Relaxed structures from a DFT study of HF adsorbed on bare β-Mo2N(001)

They can include metastable forms and reference structures, such as a clean host or a free molecule. Learned potentials proposed many of the starting structures, and made any amorphous part.

A slab (FHMo64N32), relaxed in r2SCAN+rVV10 with the first 48 atoms held:
98
Lattice="12.0144 0 0 0 12.0144 0 0 0 23" pbc="T T F"
Mo 3.004 0 5
Mo 9.011 0 5
Mo 0 3.004 5
Mo 6.007 3.004 5
Mo 3.004 6.007 5
Mo 9.011 6.007 5
Mo 0 9.011 5
Mo 6.007 9.011 5
N 4.505 1.502 5.111
N 10.513 1.502 5.111
N 1.502 4.505 5.111
N 7.509 4.505 5.111
N 4.505 7.509 5.111
N 10.513 7.509 5.111
N 1.502 10.513 5.111
N 7.509 10.513 5.111
Mo 0 0 5.221
Mo 6.007 0 5.221
Mo 3.004 3.004 5.221
Mo 9.011 3.004 5.221
Mo 0 6.007 5.221
Mo 6.007 6.007 5.221
Mo 3.004 9.011 5.221
Mo 9.011 9.011 5.221
Mo 1.502 1.502 6.975
Mo 7.509 1.502 6.975
Mo 4.505 4.505 6.975
Mo 10.513 4.505 6.975
Mo 1.502 7.509 6.975
Mo 7.509 7.509 6.975
Mo 4.505 10.513 6.975
Mo 10.513 10.513 6.975
N 3.004 0 7.085
N 9.011 0 7.085
N 0 3.004 7.085
N 6.007 3.004 7.085
N 3.004 6.007 7.085
N 9.011 6.007 7.085
N 0 9.011 7.085
N 6.007 9.011 7.085
Mo 4.505 1.502 7.196
Mo 10.513 1.502 7.196
Mo 1.502 4.505 7.196
Mo 7.509 4.505 7.196
Mo 4.505 7.509 7.196
Mo 10.513 7.509 7.196
Mo 1.502 10.513 7.196
Mo 7.509 10.513 7.196
N 1.495 1.5 9.08
N 7.513 1.5 9.077
N 4.504 4.504 9.08
N 10.515 4.502 9.077
N 1.502 7.508 9.08
N 7.511 7.511 9.08
N 4.507 10.512 9.08
N 10.515 10.52 9.08
Mo 12.004 0.011 9.214
Mo 3 3.005 9.183
Mo 9.014 3.001 9.192
Mo 0.003 6.006 9.184
Mo 6.005 6.009 9.184
Mo 3.007 9.007 9.185
Mo 9.009 9.014 9.183
Mo 6.008 12.012 9.184
Mo 3.004 -0.001 9.307
Mo 0.002 3.004 9.315
Mo 6.009 3.005 9.306
Mo 3.003 6.005 9.309
Mo 9.01 6.006 9.306
Mo 0.001 9.011 9.306
Mo 6.01 9.012 9.309
Mo 9.01 12.012 9.314
Mo 4.508 1.5 10.97
Mo 10.5 1.515 10.985
Mo 1.502 4.507 10.969
Mo 7.506 4.508 10.972
Mo 4.506 7.508 10.973
Mo 10.514 7.507 10.97
Mo 1.512 10.502 10.979
Mo 7.508 10.512 10.968
Mo 1.544 1.499 11.067
Mo 7.488 1.51 11.065
Mo 4.511 4.503 11.069
Mo 10.505 4.526 11.065
Mo 1.497 7.511 11.069
Mo 7.511 7.504 11.069
Mo 4.503 10.517 11.069
Mo 10.516 10.47 11.067
N 6.006 -0.001 11.37
N 3.013 3.011 11.372
N 8.998 3.016 11.363
N 0.001 6.008 11.37
N 6.006 6.009 11.367
N 3.01 9.005 11.367
N 9.004 9.001 11.372
N 0.018 11.997 11.409
H 11.413 0.6 12.979
F 10.777 1.236 13.328

A slab (FHMo64N32), relaxed in rev-vdW-DF2 with the first 48 atoms held:
98
Lattice="12.0456 0 0 0 12.0456 0 0 0 23.0598" pbc="T T F"
Mo 3.012 0 5.013
Mo 9.034 0 5.013
Mo 0 3.012 5.013
Mo 6.023 3.012 5.013
Mo 3.012 6.023 5.013
Mo 9.034 6.023 5.013
Mo 0 9.034 5.013
Mo 6.023 9.034 5.013
N 4.517 1.506 5.124
N 10.54 1.506 5.124
N 1.506 4.517 5.124
N 7.529 4.517 5.124
N 4.517 7.529 5.124
N 10.54 7.529 5.124
N 1.506 10.54 5.124
N 7.529 10.54 5.124
Mo 0 0 5.235
Mo 6.023 0 5.235
Mo 3.012 3.012 5.235
Mo 9.034 3.012 5.235
Mo 0 6.023 5.235
Mo 6.023 6.023 5.235
Mo 3.012 9.034 5.235
Mo 9.034 9.034 5.235
Mo 1.506 1.506 6.993
Mo 7.529 1.506 6.993
Mo 4.517 4.517 6.993
Mo 10.54 4.517 6.993
Mo 1.506 7.529 6.993
Mo 7.529 7.529 6.993
Mo 4.517 10.54 6.993
Mo 10.54 10.54 6.993
N 3.012 0 7.103
N 9.034 0 7.103
N 0 3.012 7.103
N 6.023 3.012 7.103
N 3.012 6.023 7.103
N 9.034 6.023 7.103
N 0 9.034 7.103
N 6.023 9.034 7.103
Mo 4.517 1.506 7.215
Mo 10.54 1.506 7.215
Mo 1.506 4.517 7.215
Mo 7.529 4.517 7.215
Mo 4.517 7.529 7.215
Mo 10.54 7.529 7.215
Mo 1.506 10.54 7.215
Mo 7.529 10.54 7.215
N 1.505 1.506 9.114
N 7.527 1.504 9.103
N 4.516 4.516 9.104
N 10.539 4.518 9.108
N 1.507 7.53 9.104
N 7.529 7.528 9.109
N 4.521 10.536 9.084
N 10.541 10.541 9.104
Mo 0.001 0.009 9.209
Mo 3.003 3.011 9.209
Mo 9.029 3.009 9.21
Mo 0.002 6.027 9.21
Mo 6.022 6.024 9.21
Mo 3.015 9.039 9.195
Mo 9.033 9.035 9.209
Mo 6.018 12.042 9.194
Mo 9.035 0 9.327
Mo 6.029 3.02 9.324
Mo 12.044 3.013 9.33
Mo 3.012 6.023 9.328
Mo 9.034 6.024 9.33
Mo 6.018 9.039 9.332
Mo 12.037 9.028 9.324
Mo 3.015 12.042 9.323
Mo 4.52 1.516 11.005
Mo 10.546 1.507 11.011
Mo 1.505 4.511 11.011
Mo 7.527 4.522 11.01
Mo 4.512 7.525 11.009
Mo 10.535 7.53 11.01
Mo 1.495 10.537 11.005
Mo 7.532 10.545 11.009
Mo 1.538 1.474 11.117
Mo 7.544 1.527 11.098
Mo 4.522 4.526 11.1
Mo 10.544 4.513 11.102
Mo 1.485 7.513 11.098
Mo 7.522 7.536 11.104
Mo 10.531 10.535 11.1
Mo 4.498 10.558 11.113
N 6.034 0.007 11.343
N 3.003 9.022 11.343
N 3.014 3.023 11.379
N 9.039 3.021 11.393
N 6.025 6.026 11.39
N 12.037 6.018 11.393
N 9.031 9.032 11.39
N 12.034 12.043 11.379
H 3.279 11.779 12.899
F 3.892 11.166 13.37

A slab (FHMo64N32), relaxed in vdW-DF2 with the first 48 atoms held:
98
Lattice="12.3616 0 0 0 12.3616 0 0 0 23.6647" pbc="T T F"
Mo 3.091 0 5.145
Mo 9.271 0 5.145
Mo 0 3.091 5.145
Mo 6.181 3.091 5.145
Mo 3.091 6.181 5.145
Mo 9.271 6.181 5.145
Mo 0 9.271 5.145
Mo 6.181 9.271 5.145
N 4.635 1.545 5.259
N 10.817 1.545 5.259
N 1.545 4.635 5.259
N 7.726 4.635 5.259
N 4.635 7.726 5.259
N 10.817 7.726 5.259
N 1.545 10.817 5.259
N 7.726 10.817 5.259
Mo 0 0 5.372
Mo 6.181 0 5.372
Mo 3.091 3.091 5.372
Mo 9.271 3.091 5.372
Mo 0 6.181 5.372
Mo 6.181 6.181 5.372
Mo 3.091 9.271 5.372
Mo 9.271 9.271 5.372
Mo 1.545 1.545 7.177
Mo 7.726 1.545 7.177
Mo 4.635 4.635 7.177
Mo 10.817 4.635 7.177
Mo 1.545 7.726 7.177
Mo 7.726 7.726 7.177
Mo 4.635 10.817 7.177
Mo 10.817 10.817 7.177
N 3.091 0 7.29
N 9.271 0 7.29
N 0 3.091 7.29
N 6.181 3.091 7.29
N 3.091 6.181 7.29
N 9.271 6.181 7.29
N 0 9.271 7.29
N 6.181 9.271 7.29
Mo 4.635 1.545 7.404
Mo 10.817 1.545 7.404
Mo 1.545 4.635 7.404
Mo 7.726 4.635 7.404
Mo 4.635 7.726 7.404
Mo 10.817 7.726 7.404
Mo 1.545 10.817 7.404
Mo 7.726 10.817 7.404
N 4.641 10.812 9.331
N 1.544 1.547 9.365
N 7.722 1.541 9.357
N 4.633 4.635 9.357
N 10.816 4.636 9.366
N 1.549 7.731 9.357
N 7.726 7.726 9.364
Mo 3.098 9.279 9.445
N 10.818 10.819 9.357
Mo 6.173 12.354 9.445
Mo 0.002 0.01 9.46
Mo 3.081 3.089 9.459
Mo 9.264 3.086 9.464
Mo 0.004 6.188 9.464
Mo 6.18 6.181 9.462
Mo 9.271 9.272 9.462
Mo 9.273 0.001 9.618
Mo 6.192 3.104 9.614
Mo 12.36 3.092 9.623
Mo 3.089 6.179 9.618
Mo 9.271 6.182 9.622
Mo 6.176 9.276 9.624
Mo 12.348 9.26 9.614
Mo 3.094 12.358 9.612
Mo 10.826 1.542 11.32
Mo 4.641 1.556 11.315
Mo 1.548 4.626 11.32
Mo 7.724 4.643 11.32
Mo 4.626 7.723 11.319
Mo 10.809 7.728 11.32
Mo 1.535 10.811 11.315
Mo 7.729 10.827 11.318
Mo 1.579 1.511 11.424
Mo 7.754 1.579 11.408
Mo 4.645 4.647 11.409
Mo 10.822 4.63 11.415
Mo 1.512 7.698 11.408
Mo 7.714 7.738 11.414
Mo 4.615 10.836 11.418
Mo 10.805 10.807 11.409
N 6.197 0.013 11.642
N 3.077 9.254 11.643
N 3.095 3.102 11.684
N 9.281 3.105 11.707
N 6.184 6.186 11.7
N 12.348 6.171 11.707
N 9.267 9.268 11.7
N 12.35 12.357 11.684
H 3.488 11.965 13.539
F 4.136 11.316 13.837

A slab (FHMo64N32), relaxed in RPBE with the first 48 atoms held:
98
Lattice="12.137 0 0 0 12.137 0 0 0 23.2346" pbc="T T F"
Mo 3.035 0 5.051
Mo 9.103 0 5.051
Mo 0 3.035 5.051
Mo 6.068 3.035 5.051
Mo 3.035 6.068 5.051
Mo 9.103 6.068 5.051
Mo 0 9.103 5.051
Mo 6.068 9.103 5.051
N 4.551 1.517 5.163
N 10.62 1.517 5.163
N 1.517 4.551 5.163
N 7.586 4.551 5.163
N 4.551 7.586 5.163
N 10.62 7.586 5.163
N 1.517 10.62 5.163
N 7.586 10.62 5.163
Mo 0 0 5.274
Mo 6.068 0 5.274
Mo 3.035 3.035 5.274
Mo 9.103 3.035 5.274
Mo 0 6.068 5.274
Mo 6.068 6.068 5.274
Mo 3.035 9.103 5.274
Mo 9.103 9.103 5.274
Mo 1.517 1.517 7.046
Mo 7.586 1.517 7.046
Mo 4.551 4.551 7.046
Mo 10.62 4.551 7.046
Mo 1.517 7.586 7.046
Mo 7.586 7.586 7.046
Mo 4.551 10.62 7.046
Mo 10.62 10.62 7.046
N 3.035 0 7.157
N 9.103 0 7.157
N 0 3.035 7.157
N 6.068 3.035 7.157
N 3.035 6.068 7.157
N 9.103 6.068 7.157
N 0 9.103 7.157
N 6.068 9.103 7.157
Mo 4.551 1.517 7.269
Mo 10.62 1.517 7.269
Mo 1.517 4.551 7.269
Mo 7.586 4.551 7.269
Mo 4.551 7.586 7.269
Mo 10.62 7.586 7.269
Mo 1.517 10.62 7.269
Mo 7.586 10.62 7.269
N 1.517 1.518 9.18
N 7.585 1.517 9.178
N 4.551 4.551 9.179
N 10.619 4.552 9.18
N 1.518 7.586 9.179
N 7.586 7.585 9.18
N 4.552 10.619 9.18
N 10.62 10.62 9.179
Mo 0.001 0.001 9.296
Mo 6.067 -0.001 9.296
Mo 3.033 3.033 9.296
Mo 9.102 3.034 9.297
Mo 0.001 6.07 9.297
Mo 6.068 6.068 9.297
Mo 3.035 9.104 9.296
Mo 9.104 9.104 9.297
Mo 3.034 0 9.4
Mo 9.103 0 9.404
Mo 6.072 3.037 9.403
Mo 12.136 3.036 9.403
Mo 3.034 6.069 9.404
Mo 9.103 6.069 9.404
Mo 6.07 9.102 9.403
Mo 12.134 9.1 9.403
Mo 4.549 1.514 11.101
Mo 10.621 1.518 11.094
Mo 1.517 4.551 11.094
Mo 7.586 4.551 11.095
Mo 4.552 7.587 11.094
Mo 10.62 7.586 11.094
Mo 1.52 10.623 11.101
Mo 7.585 10.62 11.094
Mo 1.526 1.509 11.184
Mo 7.588 1.522 11.18
Mo 4.556 4.554 11.18
Mo 10.621 4.55 11.181
Mo 1.512 7.583 11.18
Mo 7.584 7.587 11.181
Mo 4.543 10.628 11.184
Mo 10.617 10.615 11.18
N 6.075 0.001 11.487
N 12.13 0 11.487
N 3.035 3.041 11.487
N 9.103 3.036 11.496
N 6.071 6.069 11.496
N 12.135 6.068 11.496
N 3.034 9.096 11.487
N 9.102 9.101 11.496
H 3.034 0.001 13.186
F 3.037 12.134 14.146
